Relaxed point defects in OsZn15C16O48 (R-3)

Each is one defect in a periodic cell, named by the atoms that it adds and removes. Nearby atoms may have rearranged, and its site needn't be the most stable one. Unless it was free, the lattice is the bulk crystal's, which may come from another functional.

One O vacancy (C16O47OsZn15, charge +2), loosely relaxed in r2SCAN:
79
Lattice="-4.6593 -8.0701 0 -9.3186 0 0 -4.6593 -2.69 -9.9439" pbc="T T T"
O -10.595 -5.418 -8.757
O -13.314 -4.24 -8.761
C -16.301 -9.475 -8.677
O -8.314 -9.498 -8.682
O -12.921 -9.431 -8.664
C -11.643 -9.402 -8.698
O -15.711 -8.349 -8.671
O -10.99 -8.305 -8.697
O -13.332 -6.473 -8.674
O -8.65 -6.517 -8.737
C -13.996 -5.384 -8.707
C -9.304 -5.402 -8.744
O -5.951 -5.359 -8.698
O -8.675 -4.278 -8.731
O -11.004 -2.512 -8.668
O -6.335 -2.487 -8.743
Zn -11.601 -4.131 -7.505
Zn -13.986 -8.077 -7.419
Zn -9.311 -8.008 -7.438
Zn -7.047 -4.052 -7.432
O -9.928 -9.654 -6.271
O -14.683 -9.643 -6.193
O -7.64 -7.864 -6.194
O -12.3 -7.828 -6.199
O -15.024 -6.736 -6.206
C -11.657 -6.712 -6.219
O -10.37 -6.703 -6.23
C -6.993 -6.74 -6.209
O -12.311 -5.59 -6.232
O -7.646 -5.627 -6.229
O -10.014 -3.807 -6.231
O -5.246 -3.802 -6.239
C -9.37 -2.688 -6.212
O -8.079 -2.683 -6.216
C -4.648 -2.686 -6.249
Zn -9.323 -5.373 -4.968
Zn -11.688 -9.406 -4.948
Zn -6.954 -9.339 -4.873
Zn -13.965 -5.401 -4.944
C -11.642 -4.01 -3.754
O -3.61 -4 -3.782
O -10.995 -2.89 -3.754
O -6.347 -2.912 -3.768
O -10.61 -8.073 -3.741
C -9.322 -8.063 -3.741
C -13.965 -8.047 -3.675
O -5.938 -8.035 -3.656
O -13.317 -6.935 -3.68
O -8.686 -6.944 -3.733
O -10.995 -5.123 -3.73
O -6.337 -5.147 -3.742
O -8.277 -4.038 -3.738
C -6.987 -4.031 -3.749
O -8.676 -1.101 -3.686
O -4.01 -1.11 -3.745
Zn -11.603 -6.704 -2.514
Zn -7.021 -6.686 -2.511
Zn -9.314 -2.723 -2.513
Zn -4.659 -2.685 -2.54
O -5.292 -4.286 -1.293
O -2.947 -2.446 -1.281
O -5.71 -1.34 -1.281
O -12.284 -8.281 -1.175
O -7.622 -8.279 -1.235
O -9.964 -6.498 -1.219
O -5.317 -6.506 -1.156
O -12.675 -5.405 -1.231
C -9.319 -5.381 -1.222
O -8.028 -5.383 -1.227
C -4.633 -5.379 -1.231
O -9.96 -4.26 -1.221
O -7.644 -2.461 -1.246
C -6.988 -1.364 -1.235
O -10.336 -1.333 -1.174
C -2.339 -1.324 -1.229
Zn -6.984 -4.055 -0.029
Zn -11.638 -4.04 -0.02
Os -9.317 -0.002 -0.008
Zn -4.653 -0.01 -0.015

One Zn vacancy (C16O48OsZn14, charge -2), loosely relaxed in r2SCAN:
79
Lattice="-4.6593 -8.0701 0 -9.3186 0 0 -4.6593 -2.69 -9.9439" pbc="T T T"
O -8.695 -6.512 -8.779
O -10.604 -5.356 -8.781
C -9.316 -5.382 -8.769
O -8.65 -4.281 -8.783
C -16.291 -9.396 -8.701
C -11.674 -9.414 -8.698
O -8.267 -9.366 -8.745
O -11.02 -8.31 -8.724
C -13.965 -5.405 -8.7
O -5.93 -5.389 -8.721
O -13.29 -4.3 -8.743
O -6.395 -2.482 -8.737
O -11.003 -2.446 -8.725
O -12.962 -9.423 -8.644
O -15.655 -8.277 -8.647
O -13.314 -6.518 -8.648
Zn -13.978 -8.072 -7.364
Zn -9.295 -8.031 -7.415
Zn -11.618 -4.072 -7.419
Zn -7.031 -4.042 -7.418
O -10.392 -6.729 -6.394
O -7.614 -5.638 -6.392
O -9.945 -3.779 -6.396
O -9.975 -9.654 -6.289
O -5.287 -3.816 -6.284
O -12.688 -2.676 -6.289
C -4.657 -2.692 -6.287
O -7.623 -7.852 -6.196
O -15.001 -6.749 -6.152
C -11.635 -6.734 -6.244
C -6.987 -6.713 -6.243
O -12.302 -5.611 -6.199
C -9.328 -2.7 -6.244
O -8.023 -2.684 -6.198
O -14.61 -9.622 -6.149
O -12.318 -7.845 -6.149
Zn -13.976 -5.383 -4.976
Zn -11.646 -1.347 -4.976
Zn -6.988 -1.347 -4.976
O -10.611 -8.08 -3.754
O -6.331 -5.151 -3.752
O -3.634 -4.014 -3.799
O -11.012 -2.912 -3.756
O -6.316 -2.916 -3.801
O -4.025 -1.142 -3.803
C -13.978 -8.071 -3.664
C -9.306 -8.063 -3.708
O -5.947 -8.087 -3.661
O -13.347 -6.948 -3.666
C -11.648 -4.05 -3.707
C -6.998 -4.028 -3.706
O -8.66 -1.109 -3.661
O -8.69 -6.985 -3.556
O -11.021 -5.125 -3.559
O -8.241 -4.033 -3.556
Zn -4.657 -2.69 -2.583
Zn -11.603 -6.723 -2.531
Zn -7.017 -6.689 -2.53
Zn -9.338 -2.734 -2.536
C -4.668 -5.358 -1.25
O -5.319 -4.245 -1.301
O -2.979 -2.487 -1.304
C -2.342 -1.367 -1.251
C -6.961 -1.349 -1.252
O -5.673 -1.34 -1.305
O -12.241 -8.281 -1.211
O -7.631 -8.318 -1.227
O -9.984 -6.482 -1.167
O -5.342 -6.463 -1.207
O -12.703 -5.374 -1.229
C -9.318 -5.381 -1.181
O -8.03 -5.407 -1.168
O -9.939 -4.251 -1.171
O -7.615 -2.452 -1.226
O -10.367 -1.399 -1.209
Zn -11.646 -4.037 -0.004
Zn -6.987 -4.037 -0.004
Zn -4.657 -0.002 -0.004
Os -0.009 -0.005 -0.001

One Os vacancy (C16O48Zn15, charge -2), loosely relaxed in r2SCAN:
79
Lattice="-4.6593 -8.0701 0 -9.3186 0 0 -4.6593 -2.69 -9.9439" pbc="T T T"
O -15.631 -8.3 -8.751
O -13.341 -6.52 -8.753
C -16.315 -9.411 -8.672
O -12.95 -9.395 -8.748
C -11.645 -9.435 -8.672
O -11.011 -8.296 -8.729
O -8.662 -6.496 -8.664
C -13.963 -5.371 -8.672
O -10.602 -5.392 -8.665
C -9.314 -5.384 -8.668
O -5.947 -5.395 -8.729
O -8.679 -4.265 -8.668
O -10.987 -2.462 -8.728
O -8.24 -9.421 -8.529
O -13.348 -4.291 -8.529
O -6.355 -2.438 -8.531
Zn -13.969 -8.069 -7.535
Zn -9.341 -8.113 -7.512
Zn -11.663 -3.995 -7.509
Zn -6.939 -4.044 -7.511
O -14.634 -9.648 -6.253
O -12.277 -7.859 -6.252
O -15.007 -6.714 -6.256
O -7.626 -7.827 -6.192
C -11.636 -6.739 -6.222
O -10.344 -6.747 -6.219
C -6.979 -6.719 -6.222
O -12.272 -5.623 -6.195
O -7.619 -5.594 -6.216
O -9.978 -3.81 -6.216
C -9.325 -2.695 -6.222
O -8.042 -2.703 -6.197
C -4.656 -2.694 -6.155
O -9.941 -9.637 -6.145
O -5.318 -3.798 -6.141
O -12.686 -2.716 -6.145
Zn -13.973 -5.384 -4.974
Zn -9.314 -5.385 -4.975
Zn -11.642 -1.35 -4.975
Zn -6.985 -1.35 -4.975
C -13.974 -8.072 -3.792
O -10.586 -8.065 -3.752
O -5.943 -8.05 -3.803
O -13.311 -6.968 -3.805
O -6.357 -5.144 -3.753
O -11.002 -2.941 -3.755
O -8.689 -1.129 -3.802
C -9.303 -8.072 -3.726
O -8.651 -6.957 -3.731
O -11.01 -5.173 -3.732
O -3.622 -4.054 -3.692
C -11.649 -4.049 -3.726
O -8.285 -4.02 -3.729
C -6.993 -4.028 -3.726
O -6.352 -2.908 -3.696
O -3.994 -1.119 -3.696
Zn -6.966 -6.769 -2.436
Zn -11.687 -6.726 -2.437
Zn -9.287 -2.653 -2.436
Zn -4.659 -2.696 -2.416
O -12.273 -8.331 -1.414
O -5.279 -6.476 -1.418
O -10.388 -1.346 -1.418
O -9.95 -6.503 -1.278
C -9.314 -5.383 -1.278
O -8.026 -5.374 -1.281
C -4.667 -5.394 -1.274
O -9.966 -4.272 -1.284
C -2.313 -1.356 -1.275
C -6.984 -1.334 -1.275
O -7.64 -8.306 -1.22
O -12.682 -5.375 -1.22
O -5.286 -4.244 -1.195
O -7.619 -2.472 -1.218
O -2.998 -2.467 -1.197
O -5.679 -1.372 -1.2
Zn -11.643 -4.041 -0.003
Zn -6.983 -4.04 -0.002
Zn -4.654 -0.006 -0.002

One C vacancy (C15O48OsZn15, charge -4), loosely relaxed in r2SCAN:
79
Lattice="-4.6593 -8.0701 0 -9.3186 0 0 -4.6593 -2.69 -9.9439" pbc="T T T"
Zn -11.716 -6.69 -9.909
Zn -9.469 -2.777 -9.784
Zn -16.41 -7.117 -9.591
O -13.443 -4.423 -9.074
O -8.36 -9.373 -8.914
C -14.127 -5.506 -8.878
O -6.066 -5.545 -8.919
O -8.746 -4.412 -8.874
O -6.442 -2.491 -8.896
C -11.738 -9.43 -8.807
O -11.112 -8.323 -8.842
O -11.159 -2.696 -8.808
O -13.018 -9.476 -8.659
O -13.405 -6.581 -8.671
O -10.705 -5.478 -8.69
C -9.413 -5.472 -8.721
O -8.786 -6.621 -8.601
O -15.693 -8.512 -8.353
C -16.454 -9.691 -8.269
Zn -9.327 -8.319 -7.412
Zn -14.005 -8.078 -7.381
Zn -12.279 -3.971 -7.361
Zn -6.09 -3.118 -6.958
O -12.161 -2.039 -6.963
O -4.747 -4.25 -6.537
O -10.195 -9.511 -6.243
O -12.294 -7.717 -6.225
C -11.54 -6.67 -6.161
O -14.413 -9.612 -6.05
O -15.018 -6.813 -6.084
O -10.262 -6.762 -6.149
C -6.986 -6.662 -6.081
O -7.51 -5.506 -6.067
O -9.892 -3.768 -6.132
C -9.193 -2.707 -6.114
O -7.908 -2.732 -6.095
O -7.719 -7.716 -6.04
O -12.078 -5.526 -6.042
Zn -16.306 -9.4 -5.191
Zn -9.257 -5.355 -5.071
Zn -11.587 -9.279 -4.992
Zn -13.981 -5.362 -5.036
O -3.592 -4.01 -3.767
O -11.004 -2.864 -3.82
O -4.004 -1.055 -3.789
O -5.919 -8.072 -3.659
C -13.955 -8.044 -3.668
C -9.302 -8.016 -3.705
O -13.323 -6.913 -3.689
O -8.675 -6.891 -3.658
O -10.953 -5.087 -3.651
C -11.629 -3.995 -3.745
O -8.266 -4.044 -3.661
C -6.977 -4.04 -3.679
O -6.332 -2.932 -3.742
O -8.62 -1.075 -3.68
O -10.591 -8.008 -3.644
O -6.326 -5.153 -3.642
Zn -4.662 -2.653 -2.589
Zn -7.008 -6.751 -2.451
Zn -9.366 -2.704 -2.502
Zn -11.636 -6.67 -2.442
O -3.036 -2.49 -1.428
O -12.285 -8.315 -1.308
O -7.705 -8.323 -1.274
O -12.691 -5.308 -1.275
C -4.667 -5.295 -1.263
O -5.313 -4.19 -1.268
O -7.639 -2.491 -1.338
O -10.44 -1.404 -1.318
C -6.995 -1.372 -1.325
O -5.715 -1.362 -1.336
C -2.422 -1.385 -1.335
O -9.982 -6.512 -1.187
O -5.328 -6.402 -1.248
C -9.337 -5.396 -1.217
O -8.044 -5.403 -1.214
O -9.98 -4.29 -1.235
Os -4.719 -8.086 -0.136

One interstitial O atom (C16O49OsZn15, charge -2), loosely relaxed in r2SCAN:
81
Lattice="-4.6593 -8.0701 0 -9.3186 0 0 -4.6593 -2.69 -9.9439" pbc="T T T"
O -13.791 -8.734 -9.71
O -8.674 -6.427 -8.752
O -10.631 -5.359 -8.772
C -9.346 -5.322 -8.764
O -8.722 -4.188 -8.751
O -8.382 -9.406 -8.738
O -10.967 -8.308 -8.711
C -13.965 -5.362 -8.655
O -5.933 -5.379 -8.667
O -13.319 -4.242 -8.737
O -6.285 -2.505 -8.746
C -16.409 -9.385 -8.62
O -13.274 -6.436 -8.564
O -11.06 -2.4 -8.647
C -11.54 -9.447 -8.455
O -15.881 -8.231 -8.466
O -12.638 -9.557 -7.878
Zn -13.995 -8.129 -7.672
Zn -9.321 -7.987 -7.488
Zn -11.648 -4.023 -7.493
Zn -7.035 -4.004 -7.491
O -10.379 -6.672 -6.282
O -7.636 -5.609 -6.286
O -10.004 -9.624 -6.244
O -7.664 -7.834 -6.201
O -15.03 -6.759 -6.205
C -11.67 -6.677 -6.184
C -6.994 -6.731 -6.232
O -12.304 -5.544 -6.204
O -10.02 -3.84 -6.222
O -5.328 -3.787 -6.248
O -12.72 -2.659 -6.238
C -4.69 -2.666 -6.242
O -14.622 -9.673 -6.108
O -12.326 -7.757 -6.067
C -9.356 -2.735 -6.091
O -8.085 -2.823 -5.938
Zn -11.727 -9.405 -4.965
Zn -6.984 -9.388 -4.951
Zn -13.985 -5.407 -5.002
Zn -9.316 -5.39 -4.99
O -8.642 -7.014 -3.943
O -10.603 -8.091 -3.839
C -9.32 -8.097 -3.842
O -6.351 -5.152 -3.827
O -11.033 -5.138 -3.83
C -11.667 -4.026 -3.777
C -7.007 -4.044 -3.766
O -3.64 -4.028 -3.768
O -4.019 -1.152 -3.758
O -5.968 -8.053 -3.671
O -13.348 -6.949 -3.653
O -8.292 -4.061 -3.748
O -11.018 -2.914 -3.723
O -6.374 -2.921 -3.726
C -13.994 -8.074 -3.643
O -8.702 -1.119 -3.63
Zn -11.622 -6.696 -2.517
Zn -7.071 -6.696 -2.502
Zn -4.672 -2.704 -2.518
Zn -9.342 -2.91 -2.372
O -9.875 -6.574 -1.725
O -7.958 -5.287 -1.49
O -7.628 -8.321 -1.263
C -4.655 -5.375 -1.264
O -5.297 -4.257 -1.302
O -3.002 -2.488 -1.282
C -6.978 -1.376 -1.257
O -5.687 -1.375 -1.293
C -2.35 -1.376 -1.265
O -12.24 -8.306 -1.223
O -5.328 -6.472 -1.235
O -12.684 -5.387 -1.24
O -7.63 -2.481 -1.23
O -10.377 -1.427 -1.232
O -9.986 -4.333 -1.105
C -9.266 -5.553 -1.025
Zn -9.404 -7.966 -0.151
Os -13.985 -8.084 -0.059
Zn -7.062 -4.188 -0.082
Zn -11.601 -4.05 -0.019

One interstitial Zn atom (C16O48OsZn16, charge +2), loosely relaxed in r2SCAN:
81
Lattice="-4.6593 -8.0701 0 -9.3186 0 0 -4.6593 -2.69 -9.9439" pbc="T T T"
C -11.679 -9.395 -8.773
O -8.273 -9.39 -8.782
O -8.679 -6.468 -8.758
C -9.341 -5.359 -8.753
O -13.317 -4.29 -8.779
O -6.405 -2.467 -8.808
C -16.303 -9.41 -8.741
O -12.969 -9.395 -8.695
O -15.686 -8.278 -8.719
O -11.015 -8.288 -8.743
O -13.316 -6.507 -8.704
C -13.97 -5.401 -8.74
O -10.625 -5.374 -8.75
O -5.941 -5.412 -8.744
O -8.7 -4.244 -8.746
O -10.994 -2.448 -8.73
Zn -9.226 -7.994 -7.577
Zn -6.997 -4.162 -7.578
Zn -14.099 -8.008 -7.533
Zn -11.649 -4.033 -7.55
O -9.818 -9.593 -6.359
Zn -11.66 -9.411 -6.316
O -12.428 -7.726 -6.252
O -10.41 -6.745 -6.269
C -11.682 -6.647 -6.254
O -5.31 -3.761 -6.31
O -8.071 -2.858 -6.292
O -12.636 -2.725 -6.263
C -9.378 -2.749 -6.253
C -4.59 -2.707 -6.32
O -14.585 -9.666 -6.229
O -7.635 -7.845 -6.234
O -15.033 -6.71 -6.212
C -7.004 -6.722 -6.22
O -7.66 -5.612 -6.243
O -12.3 -5.532 -6.218
O -10.039 -3.838 -6.221
Zn -7.007 -9.409 -4.998
Zn -9.337 -5.373 -4.998
Zn -4.679 -5.372 -4.998
O -8.631 -6.914 -3.778
O -6.371 -5.223 -3.778
O -11.01 -5.138 -3.754
C -11.666 -4.028 -3.777
O -3.637 -4.04 -3.786
O -11.034 -2.906 -3.765
O -4.086 -1.087 -3.77
C -14.079 -8.046 -3.679
C -9.292 -8.003 -3.744
O -6.035 -8.028 -3.734
O -10.599 -7.894 -3.702
O -13.361 -6.992 -3.69
C -6.987 -4.107 -3.743
O -8.26 -4.009 -3.726
O -6.242 -3.027 -3.748
Zn -7.009 -1.339 -3.695
O -8.853 -1.161 -3.639
Zn -4.577 -2.745 -2.465
Zn -7.019 -6.724 -2.447
Zn -11.675 -6.586 -2.419
Zn -9.443 -2.758 -2.417
O -7.676 -8.306 -1.267
O -9.969 -6.507 -1.252
C -4.7 -5.353 -1.258
O -12.728 -5.338 -1.252
O -5.354 -4.247 -1.293
O -7.653 -2.463 -1.257
O -2.985 -2.475 -1.282
O -5.699 -1.357 -1.3
C -2.366 -1.344 -1.258
O -12.259 -8.282 -1.192
O -5.35 -6.465 -1.22
C -9.329 -5.393 -1.244
O -8.045 -5.38 -1.247
O -9.991 -4.283 -1.237
O -10.396 -1.364 -1.216
C -6.988 -1.355 -1.226
Zn -9.336 -8.063 -0.025
Os -4.673 -8.069 -0.031
Zn -7.007 -4.029 -0.028
Zn -2.349 -4.028 -0.027

One interstitial Zn atom (C16O48OsZn16, charge +1, atomic moments summing to 0.7 μB), loosely relaxed in r2SCAN:
81
Lattice="-4.6593 -8.0701 0 -9.3186 0 0 -4.6593 -2.69 -9.9439" pbc="T T T"
O -6.443 -2.475 -8.853
O -12.979 -9.371 -8.78
C -11.691 -9.392 -8.829
O -8.259 -9.383 -8.83
O -11.01 -8.297 -8.807
O -8.68 -6.484 -8.763
C -9.345 -5.373 -8.754
O -13.339 -4.267 -8.751
O -8.705 -4.266 -8.789
C -16.297 -9.402 -8.746
O -15.677 -8.269 -8.718
O -13.336 -6.49 -8.746
C -13.981 -5.386 -8.745
O -10.629 -5.399 -8.708
O -5.954 -5.4 -8.746
O -10.98 -2.436 -8.701
Zn -9.25 -7.991 -7.592
Zn -6.991 -4.153 -7.59
Zn -14.092 -8.025 -7.547
Zn -11.649 -4.028 -7.547
O -9.821 -9.629 -6.577
O -12.4 -7.7 -6.493
O -8.108 -2.841 -6.529
C -4.591 -2.704 -6.373
C -11.682 -6.641 -6.312
O -7.664 -5.614 -6.262
O -5.317 -3.758 -6.269
C -9.381 -2.751 -6.315
O -12.635 -2.729 -6.271
O -14.583 -9.662 -6.196
O -7.643 -7.845 -6.247
O -15.036 -6.713 -6.223
O -10.404 -6.746 -6.227
C -7.007 -6.723 -6.232
O -12.288 -5.517 -6.217
O -10.055 -3.835 -6.224
Zn -11.656 -9.417 -6.134
Zn -7.007 -9.406 -5.001
Zn -9.338 -5.369 -4.998
Zn -4.681 -5.37 -5.001
Zn -7.013 -1.337 -3.861
O -8.615 -6.916 -3.777
O -6.383 -5.235 -3.777
C -11.663 -4.029 -3.765
O -8.265 -4.005 -3.767
O -3.634 -4.041 -3.775
O -11.029 -2.907 -3.752
O -4.086 -1.088 -3.805
C -9.289 -8 -3.685
O -6.033 -8.024 -3.728
O -13.354 -6.994 -3.732
O -11.009 -5.14 -3.732
C -6.987 -4.11 -3.682
C -14.077 -8.05 -3.627
O -10.562 -7.913 -3.469
O -6.267 -3.052 -3.503
O -8.848 -1.125 -3.421
Zn -7.017 -6.728 -2.456
Zn -4.571 -2.721 -2.458
Zn -11.682 -6.61 -2.406
Zn -9.428 -2.76 -2.401
O -7.69 -8.314 -1.294
O -12.715 -5.354 -1.252
O -8.041 -5.357 -1.29
C -4.688 -5.368 -1.253
O -5.331 -4.263 -1.252
O -2.993 -2.48 -1.279
O -9.966 -6.487 -1.209
O -5.331 -6.487 -1.247
C -9.325 -5.381 -1.243
O -9.991 -4.27 -1.232
O -7.661 -2.456 -1.192
O -10.41 -1.366 -1.164
C -6.977 -1.363 -1.169
O -5.689 -1.384 -1.218
C -2.372 -1.347 -1.25
O -12.226 -8.28 -1.144
Zn -9.339 -8.063 -0.028
Os -4.669 -8.062 -0.032
Zn -7.007 -4.028 -0.029
Zn -2.349 -4.027 -0.029

One interstitial Os atom (C16O48Os2Zn15, charge +2), loosely relaxed in r2SCAN:
81
Lattice="-4.6593 -8.0701 0 -9.3186 0 0 -4.6593 -2.69 -9.9439" pbc="T T T"
O -10.975 -8.279 -8.958
Os -8.872 -8.267 -9.014
O -8.6 -6.308 -9.046
C -11.647 -9.378 -8.797
O -16.047 -8.475 -8.807
C -14.028 -5.431 -8.779
O -5.992 -5.415 -8.797
C -9.326 -5.248 -8.784
O -13.349 -4.324 -8.836
O -6.36 -2.442 -8.751
O -12.92 -9.342 -8.692
O -13.365 -6.535 -8.726
O -10.59 -5.377 -8.67
O -8.686 -4.15 -8.697
C -16.221 -9.727 -8.647
O -10.759 -2.593 -8.636
O -17.534 -10.02 -8.422
Zn -6.984 -4.054 -7.438
Zn -13.854 -8.035 -7.35
Zn -11.612 -4.118 -7.321
Zn -9.379 -8.082 -6.665
O -14.602 -9.62 -6.256
O -14.978 -6.699 -6.297
O -7.651 -5.663 -6.296
O -5.266 -3.902 -6.277
O -12.17 -7.862 -6.228
C -11.648 -6.691 -6.155
C -6.94 -6.734 -6.211
O -12.363 -5.632 -6.237
O -9.927 -3.783 -6.188
C -9.286 -2.666 -6.231
O -8 -2.665 -6.232
O -12.675 -2.759 -6.087
C -4.641 -2.792 -6.118
O -7.529 -7.871 -6.045
O -10.373 -6.579 -6.036
O -5.33 -1.708 -5.999
Zn -4.657 -5.38 -4.94
Zn -9.274 -5.292 -4.894
Zn -11.601 -1.379 -4.887
Zn -7.021 -1.37 -4.878
C -13.958 -8.049 -3.758
O -5.919 -8.048 -3.756
O -13.292 -6.953 -3.817
O -6.36 -5.157 -3.833
C -6.972 -4.028 -3.765
O -10.608 -8.064 -3.673
C -9.316 -8.045 -3.667
O -8.693 -6.915 -3.688
O -10.998 -5.128 -3.737
C -11.644 -4.017 -3.733
O -8.26 -4.003 -3.739
O -3.609 -4.008 -3.745
O -10.983 -2.904 -3.714
O -6.322 -2.925 -3.731
O -8.656 -1.104 -3.706
O -3.997 -1.078 -3.667
Zn -6.976 -6.664 -2.586
Zn -9.284 -2.663 -2.557
Zn -11.648 -6.685 -2.542
Zn -4.676 -2.701 -2.532
O -5.279 -6.574 -1.433
O -12.682 -5.313 -1.413
O -5.398 -4.291 -1.381
O -2.96 -2.324 -1.373
O -7.606 -8.168 -1.259
O -8.023 -5.363 -1.293
C -9.301 -5.347 -1.273
O -9.914 -4.201 -1.313
O -7.638 -2.397 -1.267
O -10.346 -1.234 -1.269
C -2.335 -1.216 -1.297
O -12.22 -8.226 -1.162
O -9.988 -6.43 -1.205
C -4.682 -5.382 -1.214
C -6.955 -1.311 -1.226
O -5.675 -1.334 -1.236
Zn -11.577 -3.867 -0.329
Zn -9.243 -8.004 -0.105
Zn -7.036 -3.966 -0.109
Os -4.656 -8.038 -0.019

One interstitial Os atom (C16O48Os2Zn15, charge +1, atomic moments summing to 1 μB), loosely relaxed in r2SCAN:
81
Lattice="-4.6593 -8.0701 0 -9.3186 0 0 -4.6593 -2.69 -9.9439" pbc="T T T"
O -8.612 -6.265 -9.086
Os -8.85 -8.264 -9.009
O -10.958 -8.292 -8.945
C -11.625 -9.391 -8.793
O -16.022 -8.474 -8.781
C -14.016 -5.459 -8.775
O -5.983 -5.445 -8.807
C -9.329 -5.234 -8.805
O -13.343 -4.355 -8.818
O -6.353 -2.463 -8.753
O -12.901 -9.351 -8.685
O -13.361 -6.57 -8.725
O -10.6 -5.356 -8.664
O -8.686 -4.129 -8.697
C -16.209 -9.735 -8.638
O -10.708 -2.577 -8.64
O -17.476 -10.067 -8.409
Zn -6.989 -4.056 -7.482
Zn -13.874 -8.055 -7.372
Zn -11.635 -4.102 -7.369
Zn -9.386 -8.052 -6.691
O -14.982 -6.697 -6.298
O -7.653 -5.656 -6.302
O -5.286 -3.885 -6.28
O -14.609 -9.618 -6.244
O -12.189 -7.85 -6.23
C -6.944 -6.728 -6.203
O -12.373 -5.617 -6.24
O -9.944 -3.781 -6.184
C -9.297 -2.668 -6.224
O -8.011 -2.669 -6.223
C -11.664 -6.679 -6.15
O -12.693 -2.755 -6.064
C -4.656 -2.776 -6.114
O -7.538 -7.857 -6.014
O -10.391 -6.575 -6.01
O -5.34 -1.687 -5.998
Zn -4.665 -5.366 -4.944
Zn -9.275 -5.291 -4.892
Zn -11.617 -1.379 -4.882
Zn -7.023 -1.354 -4.881
O -6.372 -5.153 -3.851
C -13.962 -8.045 -3.766
O -5.923 -8.043 -3.757
O -13.295 -6.95 -3.835
C -6.979 -4.023 -3.773
O -3.61 -4.008 -3.761
O -10.611 -8.045 -3.666
C -9.318 -8.036 -3.659
O -8.683 -6.912 -3.671
O -11 -5.127 -3.739
C -11.645 -4.017 -3.741
O -8.268 -3.996 -3.735
O -10.984 -2.905 -3.719
O -6.327 -2.922 -3.745
O -8.66 -1.101 -3.713
O -4.011 -1.077 -3.665
Zn -11.676 -6.667 -2.516
Zn -6.937 -6.65 -2.538
Zn -9.284 -2.657 -2.53
Zn -4.686 -2.734 -2.514
O -5.258 -6.559 -1.418
O -12.665 -5.291 -1.415
O -5.406 -4.271 -1.375
O -2.979 -2.34 -1.392
O -7.606 -8.186 -1.273
O -8.018 -5.362 -1.284
C -9.295 -5.349 -1.27
O -9.909 -4.205 -1.314
O -7.625 -2.408 -1.273
O -10.359 -1.273 -1.312
O -5.664 -1.336 -1.25
C -2.34 -1.239 -1.327
O -12.219 -8.244 -1.19
O -9.979 -6.434 -1.205
C -6.944 -1.318 -1.243
C -4.676 -5.364 -1.104
Zn -11.596 -3.896 -0.336
Zn -9.225 -8.005 -0.105
Zn -6.99 -3.967 -0.097
Os -13.985 -8.079 -0.046

One interstitial C atom (C17O48OsZn15, charge +2), loosely relaxed in r2SCAN:
81
Lattice="-4.6593 -8.0701 0 -9.3186 0 0 -4.6593 -2.69 -9.9439" pbc="T T T"
Os -4.699 -2.712 -9.914
Zn -16.178 -6.69 -9.85
O -10.978 -8.487 -9.338
C -11.711 -9.551 -8.868
C -16.228 -9.459 -8.651
O -12.92 -9.395 -8.654
O -13.305 -6.477 -8.675
C -13.951 -5.37 -8.657
O -10.612 -5.435 -8.692
C -9.322 -5.439 -8.667
O -8.667 -4.333 -8.679
O -13.27 -4.246 -8.718
O -6.402 -2.567 -8.729
O -10.933 -2.503 -8.69
O -8.211 -9.485 -8.6
O -15.619 -8.332 -8.621
O -8.674 -6.571 -8.633
O -5.909 -5.356 -8.61
Zn -13.975 -8.049 -7.352
Zn -11.589 -4.054 -7.384
Zn -7.023 -4.092 -7.334
Zn -9.15 -8.042 -7.249
O -9.953 -9.646 -6.299
O -12.218 -7.87 -6.315
O -14.603 -9.649 -6.197
O -14.959 -6.686 -6.171
C -11.607 -6.735 -6.246
O -10.316 -6.717 -6.225
O -12.265 -5.63 -6.207
O -7.612 -5.635 -6.151
O -9.934 -3.811 -6.194
O -5.279 -3.807 -6.219
O -12.667 -2.692 -6.2
C -9.296 -2.69 -6.202
O -8.007 -2.686 -6.213
C -4.635 -2.694 -6.239
O -7.528 -7.86 -6.126
C -6.924 -6.721 -6.144
Zn -9.334 -5.354 -4.952
Zn -6.994 -1.361 -4.986
Zn -13.95 -5.364 -4.928
Zn -11.617 -1.38 -4.936
O -10.655 -8.086 -3.766
C -9.372 -8.08 -3.759
O -8.747 -6.95 -3.763
C -13.982 -8.07 -3.714
O -5.951 -8.089 -3.742
O -13.341 -6.949 -3.71
O -11.004 -5.142 -3.699
O -6.33 -5.137 -3.688
C -11.656 -4.031 -3.707
O -8.275 -4.034 -3.736
C -6.986 -4.027 -3.725
O -3.622 -4.031 -3.727
O -11.016 -2.911 -3.697
O -6.35 -2.907 -3.742
O -8.667 -1.112 -3.693
O -4.038 -1.106 -3.746
Zn -7.13 -6.741 -2.655
Zn -4.652 -2.658 -2.567
Zn -11.655 -6.695 -2.524
Zn -9.342 -2.706 -2.543
O -5.594 -6.921 -1.384
C -9.326 -5.37 -1.253
O -8.039 -5.375 -1.302
O -7.72 -2.372 -1.272
C -7.032 -1.286 -1.263
O -5.759 -1.308 -1.314
O -7.712 -8.356 -1.176
O -12.307 -8.206 -1.179
O -9.986 -6.478 -1.245
O -12.634 -5.222 -1.178
O -9.945 -4.235 -1.21
O -5.264 -4.078 -1.179
O -2.985 -2.513 -1.224
O -10.399 -1.404 -1.074
C -2.398 -1.385 -1.149
C -4.525 -5.061 -0.869
C -5.264 -6.226 -0.313
Zn -7.099 -3.874 -0.102
Zn -4.732 -0.061 -0.043
